Relaxed structures: GaAs0.375Sb0.625/In0.0625Ga0.9375As0.3125Sb0.6875 on GaSb(001)

Each layer is strained to the substrate's lattice, and an alloy is one quasirandom cell.

A superlattice of the two layers (As20Ga47InSb28), relaxed in r2SCAN:
96
Lattice="8.6394 0 0 0 8.6394 0 0 0 35.0003" pbc="T T T"
Ga 4.208 0.001 0.701
Ga 0.14 4.416 0.725
Ga 0.113 8.531 0.68
Ga 4.181 4.316 0.753
Sb 6.476 4.334 2.126
As 2.166 8.622 2.146
Sb 6.475 8.621 2.118
As 2.164 4.339 2.202
Ga 2.153 2.151 3.538
Ga 2.239 6.493 3.531
Ga 6.495 2.157 3.635
Ga 6.38 6.479 3.64
As 4.308 2.155 4.925
As 0.016 2.156 4.959
Sb 0.01 6.484 5.027
As 4.291 6.483 4.979
Ga 4.308 0.015 6.304
Ga 4.306 4.304 6.3
Ga 0.006 0.13 6.42
Ga 0.007 4.191 6.415
Sb 2.193 0.044 7.894
Sb 6.442 0.041 7.906
Sb 2.192 4.277 7.895
Sb 6.442 4.28 7.906
Ga 2.168 6.482 9.354
Ga 6.475 6.483 9.409
Ga 2.27 2.159 9.477
Ga 6.351 2.157 9.52
Sb 0.023 2.157 10.928
As 4.279 2.157 10.938
Sb 0.036 6.485 10.926
Sb 4.289 6.484 10.924
Ga 4.219 0.112 12.379
Ga 4.23 4.211 12.36
Ga 0.112 0.009 12.478
Ga 0.104 4.314 12.459
As 2.201 4.288 13.817
As 2.201 0.035 13.864
Sb 6.45 0.039 13.867
Sb 6.452 4.289 13.857
Ga 2.263 6.453 15.143
Ga 2.182 2.192 15.255
Ga 6.342 6.481 15.321
Ga 6.472 2.169 15.438
Sb 0.036 6.473 16.627
As 0.057 2.186 16.68
As 4.272 2.183 16.706
As 4.25 6.461 16.665
Ga 0.127 0.095 18.036
Ga 4.2 8.628 17.978
Ga 0.039 4.248 18.111
Ga 4.278 4.334 18.081
As 2.181 0.004 19.444
Sb 6.464 0.002 19.388
As 6.483 4.328 19.424
As 2.158 4.324 19.482
Ga 2.196 2.152 20.778
Ga 6.444 2.248 20.806
Ga 2.109 6.495 20.837
Ga 6.55 6.406 20.865
Sb 0.005 2.087 22.248
As 0.013 6.55 22.232
Sb 4.316 2.176 22.372
Sb 4.324 6.46 22.385
In 0.012 4.416 23.79
Ga 8.637 8.535 23.756
Ga 4.326 0.012 23.905
Ga 4.312 4.302 23.939
Sb 2.121 8.633 25.395
Sb 6.523 8.635 25.398
Sb 2.203 4.309 25.491
Sb 6.439 4.314 25.496
Ga 2.17 6.484 26.95
Ga 2.061 2.145 27.011
Ga 6.584 2.132 27.024
Ga 6.464 6.503 26.966
Sb 4.313 2.14 28.491
As 0.012 2.167 28.465
Sb 0.006 6.475 28.455
Sb 4.308 6.493 28.5
Ga 0.075 0.092 29.875
Ga 0.001 4.234 29.929
Ga 4.324 4.323 30.032
Ga 4.22 8.631 30.029
As 2.101 0.006 31.34
As 2.123 4.311 31.31
Sb 6.519 0.01 31.398
As 6.523 4.314 31.369
Ga 2.134 2.173 32.64
Ga 2.051 6.461 32.693
Ga 6.501 2.27 32.805
Ga 6.613 6.379 32.837
Sb 4.257 2.184 34.206
As 0.072 6.447 34.242
Sb 4.275 6.453 34.192
Sb 0.062 2.179 34.268
